Relaxed surfaces of TiAg2Al5 (P4/mmm)

Miller indices refer to the conventional cell with roughly a = 4.0 Å, c = 8.1 Å. A slab's termination, or an adsorbate's site, needn't be the most stable one. Unless it was free, the lattice is the bulk crystal's, which may come from another functional.

A (112) slab (8 Ag, 20 Al and 4 Ti atoms), relaxed in r2SCAN:
32
Lattice="5.5885 0 0 0 9.864 0 0 0 21.622" pbc="T T F"
Ag 0 3.469 7.138
Al 1.438 0.93 7.308
Al 4.151 0.93 7.308
Ag 2.794 3.407 7.342
Al 1.414 5.885 7.279
Al 4.175 5.885 7.279
Al 0 8.33 7.276
Ti 2.794 8.297 7.544
Ag 0 1.845 9.54
Al 1.375 4.279 9.586
Al 4.213 4.279 9.586
Ag 2.794 1.747 9.735
Ti 0 6.739 9.724
Al 2.794 6.669 9.668
Al 1.379 9.171 9.678
Al 4.21 9.171 9.678
Ag 0 0.202 11.887
Al 1.415 2.641 11.944
Al 4.173 2.641 11.944
Ti 2.794 5.074 11.898
Al 0 5.143 11.954
Al 1.419 7.533 12.036
Al 4.17 7.533 12.036
Ag 2.794 0.103 12.082
Ti 0 3.516 14.078
Al 1.356 1.018 14.314
Al 4.232 1.018 14.314
Al 2.794 3.483 14.346
Al 1.381 5.927 14.343
Al 4.208 5.927 14.343
Ag 0 8.405 14.28
Ag 2.794 8.344 14.484

A (112) slab with F added as an adsorbate (16 Ag, 40 Al, 1 F and 8 Ti atoms), relaxed in r2SCAN with the first 32 atoms held:
65
Lattice="-11.1769 0 0 -5.5885 -9.864 0 0 0 21.622" pbc="T T F"
Ag -11.177 -6.395 5.888
Ag -5.588 -6.395 5.888
Al -12.591 -3.979 6.029
Al -9.763 -3.979 6.029
Al -7.002 -3.979 6.029
Al -4.175 -3.979 6.029
Al -11.177 -1.534 6.026
Al -5.588 -1.534 6.026
Al -15.328 -8.934 6.058
Al -12.615 -8.934 6.058
Al -9.739 -8.934 6.058
Al -7.026 -8.934 6.058
Ag -13.971 -6.457 6.092
Ag -8.383 -6.457 6.092
Ti -8.383 -1.567 6.294
Ti -2.794 -1.567 6.294
Ag -11.177 -8.019 8.29
Ag -5.588 -8.019 8.29
Al -12.552 -5.585 8.336
Al -9.801 -5.585 8.336
Al -6.964 -5.585 8.336
Al -4.213 -5.585 8.336
Al -8.383 -3.194 8.418
Al -2.794 -3.194 8.418
Al -9.798 -0.693 8.428
Al -6.967 -0.693 8.428
Al -4.21 -0.693 8.428
Al -1.379 -0.693 8.428
Ag -13.971 -8.117 8.485
Ag -8.383 -8.117 8.485
Ti -11.177 -3.125 8.474
Ti -5.588 -3.125 8.474
Ag -11.177 -9.663 10.641
Ag -5.589 -9.663 10.641
Al -12.585 -7.242 10.665
Al -9.758 -7.224 10.689
Al -7.007 -7.225 10.689
Al -4.18 -7.242 10.665
Ti -8.383 -4.788 10.67
Ti -2.794 -4.797 10.68
Al -11.166 -4.744 10.671
Al -5.599 -4.744 10.671
Ag -13.971 -9.787 10.821
Ag -8.383 -9.726 10.757
Al -9.757 -2.337 10.781
Al -7.008 -2.337 10.781
Al -4.162 -2.332 10.84
Al -1.426 -2.332 10.84
Ti -11.179 -6.358 12.801
Ti -5.586 -6.358 12.801
Al -13.971 -6.505 13.007
Ag -11.184 -1.477 13.006
Ag -5.58 -1.477 13.007
Al -15.405 -8.883 13.067
Al -12.537 -8.883 13.067
Al -9.867 -8.764 13.111
Al -6.898 -8.764 13.111
Al -8.383 -6.36 13.109
Al -12.532 -4.024 13.06
Al -4.233 -4.024 13.06
Al -9.812 -3.927 13.128
Al -6.953 -3.927 13.128
Ag -8.382 -1.52 13.259
Ag -2.794 -1.032 13.269
F -2.794 -3.547 14.184

A (112) slab with F added as an adsorbate (16 Ag, 40 Al, 1 F and 8 Ti atoms), relaxed in r2SCAN with the first 32 atoms held:
65
Lattice="-11.1769 0 0 -5.5885 -9.864 0 0 0 21.622" pbc="T T F"
Ag -11.177 -6.395 5.888
Ag -5.588 -6.395 5.888
Al -12.591 -3.979 6.029
Al -9.763 -3.979 6.029
Al -7.002 -3.979 6.029
Al -4.175 -3.979 6.029
Al -11.177 -1.534 6.026
Al -5.588 -1.534 6.026
Al -15.328 -8.934 6.058
Al -12.615 -8.934 6.058
Al -9.739 -8.934 6.058
Al -7.026 -8.934 6.058
Ag -13.971 -6.457 6.092
Ag -8.383 -6.457 6.092
Ti -8.383 -1.567 6.294
Ti -2.794 -1.567 6.294
Ag -11.177 -8.019 8.29
Ag -5.588 -8.019 8.29
Al -12.552 -5.585 8.336
Al -9.801 -5.585 8.336
Al -6.964 -5.585 8.336
Al -4.213 -5.585 8.336
Al -8.383 -3.194 8.418
Al -2.794 -3.194 8.418
Al -9.798 -0.693 8.428
Al -6.967 -0.693 8.428
Al -4.21 -0.693 8.428
Al -1.379 -0.693 8.428
Ag -13.971 -8.117 8.485
Ag -8.383 -8.117 8.485
Ti -11.177 -3.125 8.474
Ti -5.588 -3.125 8.474
Ag -5.579 -9.696 10.611
Ag -11.159 -9.585 10.658
Al -12.581 -7.207 10.687
Al -9.734 -7.202 10.715
Al -6.968 -7.207 10.724
Ti -8.382 -4.769 10.662
Ti -2.818 -4.782 10.698
Al -11.188 -4.714 10.71
Al -5.594 -4.725 10.723
Al -4.187 -2.265 10.697
Ag -13.946 -9.778 10.78
Ag -8.369 -9.729 10.835
Al -4.154 -7.222 10.792
Al -9.759 -2.326 10.779
Al -6.996 -2.322 10.78
Al -1.447 -2.329 10.803
Ti -11.167 -6.341 12.839
Al -4.176 -3.673 12.947
Al -15.397 -8.977 12.982
Ti -5.547 -6.287 12.968
Ag -11.193 -1.482 13.015
Ag -5.592 -1.376 13.017
Al -12.57 -8.824 13.083
Al -9.81 -8.799 13.114
Al -6.909 -8.797 13.063
Al -13.9 -6.419 13.137
Al -8.356 -6.338 13.12
Al -12.586 -3.906 13.096
Al -9.811 -3.921 13.106
Al -6.954 -3.899 13.119
Ag -8.381 -1.539 13.222
Ag -2.791 -1.334 13.329
F -4.051 -6.164 14.374

A (112) slab with F added as an adsorbate (16 Ag, 40 Al, 1 F and 8 Ti atoms), relaxed in r2SCAN with the first 32 atoms held:
65
Lattice="-11.1769 0 0 -5.5885 -9.864 0 0 0 21.622" pbc="T T F"
Ag -11.177 -6.395 5.888
Ag -5.588 -6.395 5.888
Al -12.591 -3.979 6.029
Al -9.763 -3.979 6.029
Al -7.002 -3.979 6.029
Al -4.175 -3.979 6.029
Al -11.177 -1.534 6.026
Al -5.588 -1.534 6.026
Al -15.328 -8.934 6.058
Al -12.615 -8.934 6.058
Al -9.739 -8.934 6.058
Al -7.026 -8.934 6.058
Ag -13.971 -6.457 6.092
Ag -8.383 -6.457 6.092
Ti -8.383 -1.567 6.294
Ti -2.794 -1.567 6.294
Ag -11.177 -8.019 8.29
Ag -5.588 -8.019 8.29
Al -12.552 -5.585 8.336
Al -9.801 -5.585 8.336
Al -6.964 -5.585 8.336
Al -4.213 -5.585 8.336
Al -8.383 -3.194 8.418
Al -2.794 -3.194 8.418
Al -9.798 -0.693 8.428
Al -6.967 -0.693 8.428
Al -4.21 -0.693 8.428
Al -1.379 -0.693 8.428
Ag -13.971 -8.117 8.485
Ag -8.383 -8.117 8.485
Ti -11.177 -3.125 8.474
Ti -5.588 -3.125 8.474
Ag -5.588 -9.687 10.604
Ag -11.177 -9.624 10.645
Ti -8.384 -4.773 10.642
Ti -2.793 -4.773 10.642
Al -12.606 -7.214 10.705
Al -9.748 -7.214 10.705
Al -11.177 -4.711 10.698
Ag -13.972 -9.741 10.829
Ag -8.382 -9.741 10.829
Al -6.98 -7.212 10.76
Al -4.197 -7.212 10.76
Al -5.588 -4.749 10.758
Al -9.746 -2.317 10.787
Al -6.993 -2.322 10.768
Al -4.184 -2.322 10.768
Al -1.431 -2.317 10.787
Ti -11.177 -6.325 12.82
Al -15.408 -8.872 13.045
Al -6.946 -8.872 13.045
Ag -11.177 -1.454 13.022
Ag -5.588 -1.424 13.027
Al -12.543 -8.828 13.093
Al -9.811 -8.828 13.093
Al -13.933 -6.365 13.076
Al -8.421 -6.365 13.076
Al -12.56 -3.915 13.094
Al -9.794 -3.915 13.094
Al -6.991 -3.855 13.065
Al -4.186 -3.855 13.065
Ti -5.588 -6.302 13.266
Ag -8.381 -1.471 13.258
Ag -2.796 -1.471 13.258
F -5.588 -6.442 15.046

A (112) slab (16 Ag, 40 Al and 8 Ti atoms), relaxed in r2SCAN with the first 32 atoms held:
64
Lattice="-11.1769 0 0 -5.5885 -9.864 0 0 0 21.622" pbc="T T F"
Ag -11.177 -6.395 5.888
Ag -5.588 -6.395 5.888
Al -12.591 -3.979 6.029
Al -9.763 -3.979 6.029
Al -7.002 -3.979 6.029
Al -4.175 -3.979 6.029
Al -11.177 -1.534 6.026
Al -5.588 -1.534 6.026
Al -15.328 -8.934 6.058
Al -12.615 -8.934 6.058
Al -9.739 -8.934 6.058
Al -7.026 -8.934 6.058
Ag -13.971 -6.457 6.092
Ag -8.383 -6.457 6.092
Ti -8.383 -1.567 6.294
Ti -2.794 -1.567 6.294
Ag -11.177 -8.019 8.29
Ag -5.588 -8.019 8.29
Al -12.552 -5.585 8.336
Al -9.801 -5.585 8.336
Al -6.964 -5.585 8.336
Al -4.213 -5.585 8.336
Al -8.383 -3.194 8.418
Al -2.794 -3.194 8.418
Al -9.798 -0.693 8.428
Al -6.967 -0.693 8.428
Al -4.21 -0.693 8.428
Al -1.379 -0.693 8.428
Ag -13.971 -8.117 8.485
Ag -8.383 -8.117 8.485
Ti -11.177 -3.125 8.474
Ti -5.588 -3.125 8.474
Ag -11.177 -9.658 10.639
Ag -5.589 -9.659 10.638
Al -12.592 -7.214 10.699
Al -9.761 -7.215 10.699
Al -7.004 -7.215 10.699
Al -4.173 -7.214 10.699
Ti -8.383 -4.78 10.652
Ti -2.794 -4.781 10.652
Al -11.177 -4.713 10.705
Al -5.589 -4.713 10.705
Ag -13.971 -9.748 10.841
Ag -8.383 -9.748 10.841
Al -9.756 -2.324 10.787
Al -7.009 -2.324 10.787
Al -4.167 -2.325 10.788
Al -1.422 -2.325 10.788
Ti -11.177 -6.335 12.832
Ti -5.589 -6.334 12.832
Ag -11.177 -1.444 13.025
Ag -5.588 -1.444 13.025
Al -15.41 -8.825 13.075
Al -12.532 -8.825 13.075
Al -9.82 -8.826 13.076
Al -6.945 -8.825 13.076
Al -13.971 -6.365 13.102
Al -8.383 -6.364 13.101
Al -12.557 -3.921 13.097
Al -9.797 -3.921 13.096
Al -6.968 -3.921 13.096
Al -4.208 -3.921 13.097
Ag -8.382 -1.494 13.25
Ag -2.794 -1.497 13.255
